Relaxed point defects in LaYSe2F2 (R-3m)

Each is one defect in a periodic cell, named by the atoms that it adds and removes. Nearby atoms may have rearranged, and its site needn't be the most stable one. Unless it was free, the lattice is the bulk crystal's, which may come from another functional.

One F vacancy (F15La8Se16Y8, charge +1), loosely relaxed in r2SCAN+rVV10:
47
Lattice="-8.3883 -7.2645 0 8.3883 -7.2645 0 2.0971 -6.0537 9.1038" pbc="T T T"
La -2.095 -3.628 0.007
F 0.013 -12.092 0.293
F -6.284 -8.502 0.304
F 2.09 -8.504 0.303
F -4.198 -4.807 0.296
F 0.006 -4.807 0.299
F 4.183 -4.83 0.295
F 6.293 -8.523 0.397
Se 0.003 -14.515 2.984
Se -2.104 -10.871 3
Se 2.105 -10.895 3.008
Se 6.287 -10.898 3.009
Se -4.178 -7.271 2.998
Se -0.016 -7.282 2.996
Se 4.188 -7.258 2.999
Se 2.089 -3.627 3.004
Y 2.094 -15.73 4.522
Y -4.196 -12.107 4.53
Y 0.002 -12.107 4.524
Y 4.199 -12.113 4.545
Y 2.097 -8.473 4.543
Y 6.297 -8.467 4.518
Y -0.004 -4.849 4.527
Y -2.097 -8.472 4.563
Se 0.003 -16.944 6.06
Se -2.091 -13.316 6.073
Se 2.093 -13.324 6.077
Se 6.298 -13.313 6.078
Se -4.217 -9.686 6.084
Se 0.004 -9.713 6.094
Se 4.219 -9.675 6.079
Se 2.096 -6.048 6.062
F 6.291 -15.739 8.704
F 8.389 -12.182 8.709
F -4.236 -12.093 8.72
F 4.237 -12.091 8.721
F 2.1 -8.475 8.698
F -1.797 -15.56 8.981
F 1.789 -15.556 8.988
F 0 -12.423 9.002
La 0 -17.105 9.082
La 4.174 -16.929 9.101
La 6.304 -13.363 9.09
La -2.221 -13.231 9.096
La 2.222 -13.23 9.094
La 4.218 -9.662 9.095
La 2.085 -6.099 9.074

One F vacancy (F15La8Se16Y8, charge -1), relaxed in r2SCAN+rVV10:
47
Lattice="-8.3883 -7.2645 0 8.3883 -7.2645 0 2.0971 -6.0537 9.1038" pbc="T T T"
La 0.004 -14.53 0.027
La -2.098 -10.864 0.025
La -4.165 -7.283 0.042
La 2.099 -3.638 0.012
La -0.027 -7.286 0.051
F 0.015 -12.095 0.349
F -4.185 -4.821 0.346
F 4.181 -4.837 0.348
F -6.295 -8.503 0.379
F 2.104 -8.502 0.36
F 6.291 -8.494 0.374
F -0.008 -4.823 0.354
Se 0.018 -14.53 3.037
Se -2.095 -11.009 3.008
Se 2.093 -10.878 3.027
Se 6.294 -10.904 3.008
Se 4.192 -7.262 3.011
Se -4.314 -7.202 2.996
Se 0.124 -7.2 3
Se 2.103 -3.616 3.043
Y -2.101 -8.461 4.242
Y 6.292 -8.465 4.536
Y 2.103 -15.732 4.603
Y -4.192 -12.112 4.582
Y 0.002 -12.111 4.583
Y 4.191 -12.113 4.574
Y 2.1 -8.468 4.581
Y -0.008 -4.843 4.581
Se 6.285 -13.379 6.037
Se -4.124 -9.651 6.039
Se -0.071 -9.65 6.023
Se -0.018 -16.953 6.09
Se -2.1 -13.337 6.11
Se 2.094 -13.306 6.129
Se 4.206 -9.686 6.09
Se 2.095 -6.05 6.125
F -2.053 -15.713 8.73
F 2.054 -15.712 8.704
F 6.296 -15.733 8.707
F 0 -12.157 8.724
F 2.097 -8.471 8.702
F -4.189 -12.119 8.775
F 4.19 -12.115 8.763
F 8.388 -12.118 8.778
La 4.196 -16.955 9.073
La 6.287 -13.322 9.079
La 0 -9.69 9.057

One Se vacancy (F16La8Se15Y8, charge +2), relaxed in r2SCAN+rVV10:
47
Lattice="-8.3883 -7.2645 0 8.3883 -7.2645 0 2.0971 -6.0537 9.1038" pbc="T T T"
La 2.105 -10.91 0.049
La -2.093 -3.63 0.067
La 2.094 -3.641 0.062
F -2.099 -8.474 0.346
F -0.004 -12.199 0.427
F 2.089 -8.476 0.361
F -6.335 -8.43 0.405
F 6.355 -8.412 0.405
F -0.009 -4.856 0.433
F -4.196 -4.873 0.469
F 4.219 -4.854 0.453
Se -0.005 -7.19 2.943
Se 1.992 -10.958 3.049
Se -1.965 -10.914 3.019
Se -4.29 -7.334 3.006
Se 4.319 -7.335 3.004
Se 6.244 -10.814 3.069
Se 2.122 -3.559 3.051
Y -4.11 -12.145 4.44
Y 2.075 -8.428 4.41
Y 4.139 -12.171 4.507
Y -2.07 -8.399 4.459
Y -0.024 -4.802 4.526
Y 2.357 -15.914 4.815
Y -0.009 -11.799 4.848
Y 6.027 -8.646 4.84
Se -0.003 -16.872 6.029
Se -2.043 -13.37 6.01
Se 2.009 -13.386 6.005
Se 6.26 -13.3 6.037
Se 2.143 -6.039 5.961
Se -3.97 -9.798 6.128
Se 3.959 -9.787 6.141
Se 0.012 -9.427 6.14
F -4.181 -12.103 8.608
F -0.008 -12.083 8.62
F 8.386 -12.091 8.551
F -2.125 -15.753 8.679
F 2.106 -15.792 8.679
F 4.202 -12.097 8.703
F 2.102 -8.486 8.729
F 6.315 -15.747 8.802
La 2.102 -6.055 8.845
La 2.098 -13.321 9.044
La 0.002 -16.96 9.092
La -2.098 -13.319 9.07
La 6.299 -13.319 9.057

One La vacancy (F16La7Se16Y8, charge -3), loosely relaxed in r2SCAN+rVV10:
47
Lattice="-8.3883 -7.2645 0 8.3883 -7.2645 0 2.0971 -6.0537 9.1038" pbc="T T T"
La 4.248 -7.265 0.008
La -2.068 -3.553 0.007
La 2.065 -3.55 0.003
F -2.091 -8.477 0.431
F 2.087 -8.477 0.424
F -0.002 -11.9 0.532
F -6.091 -8.567 0.536
F 0.001 -4.903 0.528
F -4.129 -4.803 0.536
F 4.119 -4.806 0.527
F 6.085 -8.575 0.554
Se 0.004 -14.514 2.943
Se -2.177 -10.899 3.036
Se 2.124 -10.828 3.037
Se -4.165 -7.243 3.034
Se 2.08 -3.663 3.049
Se 6.342 -10.941 3.05
Se -0.002 -7.289 3.054
Se 4.147 -7.254 3.062
Y -0.006 -12.147 4.426
Y 2.038 -15.704 4.459
Y 4.206 -12.072 4.533
Y 6.359 -8.451 4.452
Y -4.264 -12.129 4.646
Y -2.114 -8.51 4.568
Y 0.052 -4.876 4.639
Y 2.098 -8.436 4.671
Se -2.056 -13.328 6.037
Se 2.092 -13.294 6.044
Se -4.251 -9.64 6.048
Se 0.014 -16.919 6.05
Se 6.26 -13.338 6.065
Se -0.031 -9.754 6.059
Se 4.27 -9.68 6.061
Se 2.09 -6.065 6.149
F -3.993 -12.006 8.545
F -2.026 -15.776 8.571
F 6.223 -15.779 8.562
F 2.093 -15.677 8.57
F 8.185 -12.014 8.564
F 2.094 -8.679 8.569
F 0.007 -12.104 8.675
F 4.185 -12.104 8.667
La 0.028 -17.031 9.096
La 4.161 -17.028 9.091
La -2.155 -13.317 9.089
La 2.095 -13.317 9.102

One Y vacancy (F16La8Se16Y7, charge -3), loosely relaxed in r2SCAN+rVV10:
47
Lattice="-8.3883 -7.2645 0 8.3883 -7.2645 0 2.0971 -6.0537 9.1038" pbc="T T T"
La 0.005 -14.527 0.018
La -2.095 -10.908 0.033
La -4.192 -7.277 0.081
La -0.003 -7.269 0.056
F 0.021 -12.118 0.34
F 2.112 -8.486 0.311
F -4.19 -4.832 0.3
F -0.004 -4.82 0.329
F 4.176 -4.848 0.339
F -6.297 -8.502 0.354
F -2.106 -8.493 0.373
F 6.297 -8.474 0.36
Se 0.019 -14.566 3.038
Se -2.089 -11.044 2.954
Se 2.111 -10.902 3.006
Se 6.302 -10.891 3
Se 4.189 -7.286 3.03
Se -4.28 -7.205 2.972
Se 0.1 -7.173 2.967
Se 2.093 -3.632 3.005
Y -4.153 -12.06 4.527
Y -0.025 -12.046 4.532
Y 2 -8.488 4.53
Y 6.292 -8.485 4.546
Y 2.193 -15.736 4.56
Y 4.224 -12.182 4.561
Y -0.044 -4.901 4.567
Se -0.001 -16.938 6.061
Se -2.099 -13.336 6.101
Se 2.082 -13.323 6.1
Se 6.285 -13.173 6.143
Se -4.292 -9.771 6.12
Se 0.09 -9.756 6.115
Se 4.176 -9.663 6.065
Se 2.098 -6.073 6.086
F -2.102 -15.75 8.739
F 6.304 -15.732 8.72
F 2.105 -8.458 8.743
F 2.086 -15.738 8.783
F -4.187 -12.141 8.768
F 0 -12.127 8.794
F 4.175 -12.107 8.753
F 8.407 -12.112 8.756
La 4.201 -16.956 9.041
La 0.002 -9.682 9.017
La 6.291 -13.316 9.057
La 4.188 -9.698 9.075

One interstitial F atom (F17La8Se16Y8, charge +1), relaxed in r2SCAN+rVV10:
49
Lattice="-8.3883 -7.2645 0 8.3883 -7.2645 0 2.0971 -6.0537 9.1038" pbc="T T T"
La -0.131 -7.135 0.02
La -0.113 -14.429 0.064
La -2.226 -10.788 0.072
La -4.321 -7.142 0.064
La -2.232 -3.525 0.187
La 1.982 -3.52 0.158
F 1.964 -8.367 0.256
F -0.089 -12.017 0.414
F -6.413 -8.358 0.437
F 6.2 -8.353 0.443
F -4.346 -4.763 0.511
F 4.072 -4.751 0.466
F -0.111 -4.737 0.533
F -2.228 -8.326 0.605
Se -2.109 -10.952 3.019
Se 2.051 -10.862 3.034
Se 0.174 -7.161 3.004
Se 0.012 -14.721 3.088
Se 6.266 -10.969 3.117
Se -4.404 -7.323 3.145
Se 4.205 -7.208 3.06
Se 2.212 -3.572 3.255
Y -2.042 -8.299 4.16
Y -0.015 -12.275 4.419
Y 2.186 -8.438 4.512
Y 4.131 -12.105 4.615
Y 6.233 -8.538 4.599
Y -4.092 -12.154 4.694
Y 0.027 -4.822 4.66
Y 2.025 -15.804 4.923
Se -2.021 -13.447 6.135
Se 6.278 -13.413 6.058
Se -0.189 -17.011 6.208
Se 2.021 -13.248 6.15
Se -0.377 -9.881 6.15
Se 4.071 -9.703 6.185
Se 2.118 -6.093 6.15
Se -2.782 -9.903 6.327
F 3.087 -16.739 6.609
F -4.306 -12.005 8.63
F 8.275 -12.003 8.749
F -2.212 -15.632 8.83
F 1.91 -15.606 8.811
F -0.125 -11.98 8.781
F 4.075 -11.973 8.77
F 1.966 -8.409 8.776
La 4.039 -16.832 8.977
F 6.201 -15.621 8.981
La 6.176 -13.202 9.093

One interstitial F atom (F17La8Se16Y8, charge -1), loosely relaxed in r2SCAN+rVV10:
49
Lattice="-8.3883 -7.2645 0 8.3883 -7.2645 0 2.0971 -6.0537 9.1038" pbc="T T T"
La 2.089 -10.92 0.02
La -2.177 -10.834 0.017
La -4.188 -7.35 0.013
La 2.204 -3.56 0.001
La -0.043 -14.5 0.095
F -2.073 -8.454 0.091
La 4.201 -7.295 0.109
La -2.074 -3.65 0.131
F -6.308 -8.445 0.218
F 4.204 -4.866 0.279
F -0.049 -12.083 0.436
F -4.19 -4.883 0.434
F 0.063 -4.82 0.418
F 2.12 -8.474 0.46
F 6.272 -8.481 0.472
F -4.176 -9.656 0.887
Se 2.109 -10.891 3.022
Se -0.049 -7.279 3.02
Se 2.054 -3.673 3.024
Se -2.069 -10.881 3.051
Se -4.156 -7.236 3.053
Se -0.119 -14.589 3.16
Se 6.291 -10.752 3.205
Se 4.306 -7.329 3.18
Y 2.103 -15.739 4.499
Y -4.219 -12.099 4.538
Y 2.065 -8.451 4.544
Y 0.019 -12.095 4.552
Y 4.208 -12.115 4.559
Y -2.098 -8.496 4.626
Y -0.017 -4.869 4.576
Y 6.28 -8.477 5.222
Se 0.237 -17.072 6.137
Se 2.098 -13.351 6.077
Se -2.103 -13.048 6.149
Se 3.927 -9.815 6.133
Se -4.22 -9.672 6.096
Se 0.004 -9.67 6.145
Se 2.099 -6.073 6.128
Se 6.279 -13.328 6.152
F -2.13 -15.78 7.554
F 6.3 -15.766 8.795
F 2.133 -15.728 8.805
F -4.229 -12.091 8.817
F 0.038 -12.078 8.844
F 4.226 -12.117 8.764
F 8.376 -12.125 8.792
F 2.077 -8.455 8.859
La 2.148 -13.284 9.084

One interstitial Se atom (F16La8Se17Y8, charge -2), relaxed in r2SCAN+rVV10:
49
Lattice="-8.3883 -7.2645 0 8.3883 -7.2645 0 2.0971 -6.0537 9.1038" pbc="T T T"
La 2.092 -10.922 0.015
La -4.192 -7.332 0.048
La 0.033 -7.248 0.008
La -2.147 -10.856 0.052
La -2.093 -3.652 0.065
La 2.161 -3.584 0.131
F -6.328 -8.443 0.231
F -2.05 -8.446 0.235
F 4.205 -4.89 0.19
F -0.015 -12.117 0.308
F -4.186 -4.852 0.343
F 0.003 -4.844 0.35
F 2.112 -8.479 0.41
F 6.273 -8.477 0.397
Se -4.193 -9.723 2.234
Se 0.038 -14.537 3.032
Se -1.598 -11.181 3.012
Se -0.066 -7.252 3.035
Se 4.206 -7.278 3.005
Se -4.201 -6.736 3.022
Se 1.617 -3.949 3.046
Se 2.132 -10.842 3.097
Se 6.252 -10.82 3.149
Y 2.254 -15.877 4.188
Y -4.174 -11.956 4.201
Y -2.267 -8.606 4.19
Y 2.032 -8.425 4.578
Y 6.345 -8.409 4.657
Y 0.146 -12.16 4.824
Y 4.182 -11.937 4.783
Y -0.161 -4.886 4.846
Se -4.194 -9.727 6.001
Se 0.113 -16.876 6.102
Se 2.216 -13.522 6.132
Se 6.161 -13.536 6.118
Se -2.179 -13.214 6.087
Se -0.067 -9.609 6.121
Se 2.177 -5.993 6.069
Se 4.143 -9.497 6.193
F -2.086 -15.727 8.369
F 0.014 -12.099 8.718
F 4.198 -12.104 8.743
F 8.38 -12.129 8.666
F 6.283 -15.765 8.767
F 2.13 -15.746 8.812
F -4.196 -12.092 8.777
F 2.074 -8.476 8.827
La 6.288 -13.35 9.087
La 10.458 -13.302 9.072

One interstitial Se atom (F16La8Se17Y8, charge -1, atomic moments summing to 0.7 μB), relaxed in r2SCAN+rVV10:
49
Lattice="-8.3883 -7.2645 0 8.3883 -7.2645 0 2.0971 -6.0537 9.1038" pbc="T T T"
La 2.1 -10.931 0.019
La -4.184 -7.327 0.023
La 0.024 -7.278 0.034
La -2.084 -3.66 0.042
La 2.152 -3.626 0.042
La 0 -0.015 0.001
F 4.214 -4.897 0.106
F 0 -12.129 0.289
F -2.076 -8.487 0.35
F -4.179 -4.865 0.327
F 0.007 -4.855 0.322
F -6.281 -8.49 0.399
F 2.11 -8.502 0.427
F 6.293 -8.499 0.414
Se -4.098 -10.031 2.387
Se 0.026 -14.458 3.044
Se -1.56 -11.01 2.95
Se -0.064 -7.193 3.048
Se 4.187 -7.231 2.994
Se -4.229 -6.839 3.007
Se 1.587 -3.757 2.997
Se 2.101 -10.839 3.087
Se 6.236 -10.822 3.109
Y 2.199 -15.804 4.311
Y -2.235 -8.542 4.303
Y -4.216 -12.008 4.352
Y 2.03 -8.409 4.56
Y 6.319 -8.394 4.59
Y 4.171 -11.955 4.712
Y 0.125 -12.136 4.81
Y -0.15 -4.867 4.789
Se 0.073 -16.855 6.066
Se 2.184 -13.457 6.139
Se 6.168 -13.463 6.11
Se -2.175 -13.212 6.077
Se -4.201 -9.69 6.051
Se -0.068 -9.59 6.111
Se 4.15 -9.515 6.136
Se 2.145 -5.984 6.078
F -2.091 -15.716 8.41
F 8.406 -12.158 8.67
F 0.015 -12.135 8.711
F 2.122 -15.751 8.756
F 6.292 -15.77 8.751
F -4.185 -12.136 8.772
F 4.191 -12.136 8.752
F 2.104 -8.479 8.764
La -0.019 -16.947 9.061
La 6.298 -13.367 9.087

One interstitial La atom (F16La9Se16Y8, charge +3), loosely relaxed in r2SCAN+rVV10:
49
Lattice="-8.3883 -7.2645 0 8.3883 -7.2645 0 2.0971 -6.0537 9.1038" pbc="T T T"
La 2.122 -10.844 0.029
La -2.102 -3.585 0.022
La -8.35 -7.294 0.064
La -0.021 -7.287 0.113
La 4.203 -7.259 0.077
F 0.046 -12.106 0.349
F -4.197 -4.804 0.303
F -0.015 -4.844 0.347
F -6.133 -8.575 0.504
F -2.244 -8.586 0.518
F 2.079 -8.475 0.477
F 6.319 -8.47 0.522
F 4.204 -4.66 0.485
La -4.198 -9.697 1.903
Se 0.136 -14.501 3.023
Se 6.284 -10.987 2.984
Se 2.113 -10.898 3.004
Se 4.118 -7.16 3.015
Se -2.028 -10.934 3.084
Se -0.123 -7.304 3.079
Se -4.192 -7.188 3.093
Se 2.003 -3.683 3.073
Y 6.294 -8.468 4.268
Y 2.054 -8.465 4.489
Y 0.112 -12.115 4.581
Y 4.187 -12.02 4.591
Y -0.087 -4.916 4.599
Y 2.03 -15.658 4.781
Y -4.256 -12.228 4.775
Y -2.019 -8.436 4.836
Se 4.248 -9.561 5.933
Se -0.121 -16.947 5.973
Se -2.022 -13.405 5.956
Se -4.212 -9.72 6.102
Se 0.08 -9.738 6.137
Se 2.002 -6.107 6.147
Se 2.149 -13.252 6.189
Se 6.22 -13.254 6.172
F -2.094 -15.733 8.566
F 2.092 -15.704 8.637
F -4.198 -12.138 8.645
F 6.304 -15.678 8.702
F 0.017 -12.138 8.728
F 8.395 -12.139 8.737
F 2.114 -8.446 8.674
La 0.166 -17.055 8.81
La -2.089 -13.148 8.796
F 4.206 -12.135 8.754
La 4.05 -9.792 8.763

One interstitial La atom (F16La9Se16Y8, charge +2, atomic moments summing to 0.6 μB), relaxed in r2SCAN+rVV10:
49
Lattice="-8.3883 -7.2645 0 8.3883 -7.2645 0 2.0971 -6.0537 9.1038" pbc="T T T"
La 2.119 -10.868 0.023
La -8.358 -7.304 0.039
La -2.114 -3.606 0.04
La -0.024 -7.3 0.095
La 4.197 -7.264 0.061
F 0.035 -12.118 0.35
F -4.2 -4.797 0.342
F -0.014 -4.854 0.365
F -6.197 -8.601 0.468
F -2.183 -8.592 0.469
F 2.084 -8.483 0.472
F 6.307 -8.477 0.501
F 4.189 -4.708 0.497
La -4.192 -9.689 1.887
Se 0.108 -14.481 3.019
Se 6.289 -10.953 3.01
Se 2.108 -10.892 3.021
Se 4.141 -7.199 3.01
Se -1.957 -10.9 3.091
Se -0.091 -7.274 3.076
Se -4.171 -7.163 3.107
Se 1.956 -3.665 3.073
Y 6.308 -8.451 4.335
Y 2.057 -8.451 4.5
Y -4.22 -12.17 4.647
Y 0.08 -12.117 4.61
Y 4.188 -12.025 4.588
Y -0.057 -4.893 4.611
Y 2.041 -15.655 4.722
Y -2.022 -8.425 4.811
Se 4.227 -9.577 5.946
Se -0.09 -16.938 5.988
Se -2.064 -13.389 5.99
Se -4.22 -9.71 6.087
Se 0.064 -9.711 6.143
Se 2.055 -6.079 6.124
Se 2.134 -13.262 6.172
Se 6.237 -13.244 6.162
F -2.098 -15.782 8.547
F 2.116 -15.725 8.632
F 6.296 -15.691 8.69
F -4.21 -12.134 8.699
F 0.022 -12.129 8.749
F 4.196 -12.145 8.733
F 8.39 -12.147 8.724
F 2.082 -8.467 8.66
La 0.148 -17.046 8.849
La 4.049 -9.788 8.79
La -2.094 -13.196 8.885

One interstitial Y atom (F16La8Se16Y9, charge +3), loosely relaxed in r2SCAN+rVV10:
49
Lattice="-8.3883 -7.2645 0 8.3883 -7.2645 0 2.0971 -6.0537 9.1038" pbc="T T T"
La -2.094 -3.58 0.035
La 0.043 -14.556 0.097
La 2.123 -10.843 0.056
La -0.019 -7.286 0.137
La 4.204 -7.26 0.112
F -4.187 -4.799 0.337
F 0.047 -12.106 0.383
F -0.012 -4.841 0.384
F 2.08 -8.475 0.497
F 6.328 -8.471 0.529
F -6.09 -8.6 0.613
F -2.275 -8.59 0.618
F 4.198 -4.623 0.594
Y -4.207 -9.692 1.918
Se 6.29 -10.986 3.008
Se 2.104 -10.901 3.036
Se 0.108 -14.507 3.053
Se -2.115 -10.89 3.077
Se -4.19 -7.273 3.078
Se -0.089 -7.294 3.106
Se 4.12 -7.179 3.056
Se 2.081 -3.627 3.068
Y 6.283 -8.474 4.339
Y 2.06 -8.466 4.549
Y 0.073 -12.114 4.593
Y 4.184 -12.054 4.592
Y -0.064 -4.904 4.612
Y 2.039 -15.672 4.782
Y -4.247 -12.199 4.78
Y -2.042 -8.441 4.827
Se -0.115 -16.957 6.012
Se -2.04 -13.397 6.003
Se 4.244 -9.614 5.983
Se 0.045 -9.738 6.15
Se 2.13 -13.255 6.187
Se 6.235 -13.255 6.181
Se -4.22 -9.705 6.159
Se 2.013 -6.082 6.174
F -2.084 -15.736 8.722
F 2.077 -15.696 8.692
F 6.307 -15.673 8.748
F -4.192 -12.152 8.711
F 2.134 -8.438 8.699
F 0.026 -12.142 8.752
F 4.216 -12.133 8.787
F 8.386 -12.132 8.784
La 4.062 -9.791 8.828
La 0.157 -17.052 8.875
La -2.078 -13.148 8.852

One interstitial Y atom (F16La8Se16Y9, charge +2, atomic moments summing to 0.7 μB), loosely relaxed in r2SCAN+rVV10:
49
Lattice="-8.3883 -7.2645 0 8.3883 -7.2645 0 2.0971 -6.0537 9.1038" pbc="T T T"
La 2.115 -10.872 0.057
La -8.356 -7.313 0.075
La -0.029 -7.309 0.121
La 4.194 -7.27 0.094
La -2.111 -3.609 0.057
F 0.031 -12.124 0.387
F -0.017 -4.861 0.404
F -4.198 -4.796 0.376
F 2.079 -8.489 0.49
F 6.311 -8.485 0.512
F -6.162 -8.625 0.573
F -2.219 -8.617 0.578
F 4.191 -4.68 0.596
Y -4.189 -9.649 1.896
Se 0.084 -14.482 3.047
Se 2.101 -10.894 3.049
Se 6.29 -10.943 3.027
Se 4.148 -7.206 3.043
Se -2.045 -10.859 3.076
Se -0.063 -7.266 3.1
Se -4.178 -7.222 3.099
Se 2.048 -3.608 3.06
Y 6.3 -8.457 4.395
Y 0.045 -12.104 4.61
Y 4.191 -12.048 4.604
Y 2.069 -8.452 4.556
Y -0.026 -4.869 4.605
Y 2.054 -15.663 4.739
Y -4.215 -12.143 4.658
Y -2.044 -8.417 4.804
Se -0.08 -16.942 6.025
Se -2.072 -13.376 6.025
Se 4.234 -9.616 5.993
Se -4.212 -9.702 6.149
Se 2.108 -13.251 6.184
Se 6.27 -13.231 6.175
Se 0.038 -9.711 6.161
Se 2.066 -6.056 6.153
F -2.094 -15.787 8.7
F 2.095 -15.725 8.681
F 6.295 -15.692 8.734
F 2.099 -8.469 8.693
F 4.201 -12.151 8.775
F 8.383 -12.151 8.772
F -4.214 -12.147 8.754
F 0.024 -12.143 8.785
La 0.138 -17.056 8.903
La -2.094 -13.199 8.938
La 4.061 -9.797 8.867

F in place of one Se atom (F17La8Se15Y8, charge +1), relaxed in r2SCAN+rVV10:
48
Lattice="-8.3883 -7.2645 0 8.3883 -7.2645 0 2.0971 -6.0537 9.1038" pbc="T T T"
La -2.105 -10.898 0.013
La -4.202 -7.26 0.019
La -0.001 -7.271 0.011
F 0.002 -12.183 0.418
F -2.105 -8.484 0.383
F 2.108 -8.485 0.378
F -6.37 -8.431 0.441
F 6.359 -8.442 0.396
F -4.201 -4.838 0.385
F -0.001 -4.833 0.385
F 4.2 -4.842 0.389
Se -2.023 -10.967 3.015
Se 2.061 -11.014 3
Se 6.323 -10.793 2.992
Se -4.253 -7.278 3.024
Se -0.001 -7.288 3
Se 4.288 -7.275 2.992
Se 2.067 -3.531 2.995
F 0.019 -14.509 3.841
Y -4.207 -12.077 4.479
Y 4.242 -12.095 4.518
Y -2.099 -8.504 4.536
Y 2.118 -8.54 4.464
Y -0.012 -4.84 4.488
Y 2.031 -15.691 4.604
Y 0.008 -12.202 4.616
Y 6.355 -8.428 4.612
Se 6.308 -13.338 6.044
Se -4.242 -9.669 6.049
Se 0.022 -9.736 6.037
Se 4.236 -9.663 6.042
Se 2.101 -6.098 5.977
Se 0 -16.99 6.102
Se -2.155 -13.283 6.1
Se 2.163 -13.285 6.106
F -4.195 -12.107 8.621
F 8.389 -12.105 8.629
F 2.103 -8.477 8.604
F 2.095 -15.771 8.739
F -2.131 -15.723 8.742
F 6.319 -15.729 8.697
F -0.006 -12.112 8.727
F 4.198 -12.105 8.724
La 2.098 -6.05 8.869
La 4.201 -16.951 9.076
La 6.295 -13.315 9.072
La 0.007 -9.688 9.067
La 4.186 -9.686 9.082

F in place of one La atom (F17La7Se16Y8, charge -2), relaxed in r2SCAN+rVV10:
48
Lattice="-8.3883 -7.2645 0 8.3883 -7.2645 0 2.0971 -6.0537 9.1038" pbc="T T T"
La -2.062 -3.553 0.024
La 2.072 -3.557 0.015
F -2.081 -8.481 0.366
F 2.088 -8.483 0.371
F 0.005 -11.882 0.526
F -6.034 -8.58 0.521
F 0.003 -4.917 0.504
F -4.129 -4.822 0.524
F 4.138 -4.812 0.515
F 6.062 -8.578 0.581
F 0.052 -14.578 1.327
Se 6.336 -10.953 3.049
Se -2.158 -10.886 2.992
Se 2.109 -10.808 3.012
Se 4.165 -7.259 3.023
Se -4.208 -7.247 2.969
Se 0.017 -7.232 2.998
Se 2.088 -3.657 3.048
Se -0.042 -14.509 3.097
Y 2.197 -15.8 4.533
Y 4.167 -12.11 4.485
Y -0.004 -11.911 4.492
Y 6.147 -8.589 4.54
Y -2.102 -8.442 4.459
Y -4.232 -12.158 4.605
Y 2.08 -8.368 4.607
Y 0.052 -4.869 4.657
Se -1.981 -13.376 5.941
Se 0.003 -16.86 5.987
Se 2.021 -13.321 5.969
Se 6.223 -13.331 6.029
Se -4.145 -9.673 6.035
Se 4.123 -9.741 6.073
Se -0.053 -9.621 6.06
Se 2.112 -6.041 6.134
F -3.949 -12.001 8.436
F -2.024 -15.797 8.492
F 2.106 -15.69 8.498
F 8.172 -12.001 8.464
F 6.237 -15.79 8.553
F 0.014 -12.095 8.612
F 4.19 -12.102 8.638
F 2.099 -8.678 8.6
La 0.036 -17.034 9.045
La -2.134 -13.324 9.01
La 2.106 -13.322 9.045
La 4.173 -17.036 9.072
La 6.349 -13.322 9.069

F in place of one La atom (F17La7Se16Y8, charge -4), relaxed in r2SCAN+rVV10:
48
Lattice="-8.3883 -7.2645 0 8.3883 -7.2645 0 2.0971 -6.0537 9.1038" pbc="T T T"
La 0.022 -7.148 0.003
La 2.109 -3.467 0.009
La -1.95 -10.859 0.089
F 2.154 -8.352 0.111
La -4.197 -7.197 0.065
La 4.329 -7.153 0.057
F -2.046 -8.374 0.471
F 0.003 -4.826 0.511
F 0.156 -11.731 0.571
F -6.033 -8.488 0.624
F -4.046 -4.798 0.555
F 4.195 -4.704 0.563
F 4.269 -9.514 0.823
Se -0.03 -14.525 2.915
Se 2.174 -10.864 3.005
Se 6.417 -10.892 3.042
Se 2.118 -3.68 3.022
Se -0.043 -7.339 3.114
Se 4.292 -7.198 3.067
Se -2.117 -10.769 3.194
Se -3.996 -7.318 3.157
Y 2.055 -15.679 4.373
Y 0.045 -12.158 4.404
Y 4.255 -12.082 4.486
Y 6.413 -8.46 4.548
Y 2.176 -8.407 4.551
Y 0.098 -4.896 4.613
Y -4.213 -12.118 4.653
Y -2.063 -8.591 5.18
Se 2.141 -13.311 6.023
Se 0.065 -16.931 6.089
Se -2.009 -13.294 6.089
Se 6.294 -13.177 6.136
Se 0.331 -9.87 6.057
Se -4.511 -9.724 6.065
Se 4.293 -9.672 6.059
Se 2.134 -6.086 6.11
F -2.08 -8.937 7.499
F -1.969 -15.692 8.618
F 2.117 -15.553 8.621
F 0.039 -12.042 8.646
F -3.91 -11.915 8.583
F 8.274 -14.481 8.676
F 4.233 -11.965 8.742
F 2.161 -8.575 8.71
F 8.332 -11.879 8.778
La 4.367 -16.877 9.071
La -0.007 -9.475 9.05

F in place of one La atom (F17La7Se16Y8, charge -3, atomic moments summing to 0.7 μB), loosely relaxed in r2SCAN+rVV10:
48
Lattice="-8.3883 -7.2645 0 8.3883 -7.2645 0 2.0971 -6.0537 9.1038" pbc="T T T"
La 4.249 -7.26 -0.001
F -2.087 -8.476 0.402
F 2.087 -8.479 0.394
F -0.001 -4.909 0.525
F -4.125 -4.802 0.525
F 4.121 -4.802 0.523
F 0.003 -11.812 0.569
F -6.013 -8.605 0.559
F 6.011 -8.614 0.603
F 0.014 -14.56 0.961
Se 0.001 -14.51 2.979
Se -2.18 -10.891 3.016
Se 6.353 -10.94 3.04
Se 2.127 -10.811 3.023
Se 0 -7.293 3.028
Se 4.15 -7.257 3.044
Se -4.168 -7.242 2.995
Se 2.063 -3.65 3.046
Y 0.001 -12.094 4.442
Y 2.092 -15.71 4.47
Y 4.189 -12.089 4.516
Y -2.116 -8.489 4.522
Y 6.298 -8.469 4.458
Y -4.266 -12.144 4.643
Y 2.104 -8.414 4.649
Y 0.065 -4.884 4.64
Se 0.012 -16.91 6.003
Se -2.04 -13.34 6.017
Se 2.087 -13.284 6.038
Se -0.035 -9.715 6.036
Se 4.238 -9.691 6.046
Se -4.217 -9.64 6.027
Se 6.259 -13.346 6.053
Se 2.094 -6.07 6.146
F -2.011 -15.789 8.516
F 6.216 -15.785 8.519
F 2.097 -15.658 8.513
F -3.954 -11.987 8.463
F 8.155 -11.998 8.499
F 2.096 -8.727 8.495
F 0.013 -12.1 8.655
F 4.182 -12.102 8.66
La -2.151 -13.315 9.049
La 0.03 -17.032 9.062
La 4.168 -17.03 9.068
La 2.098 -13.318 9.075
La 0.031 -9.604 9.097
La 4.162 -9.605 9.102
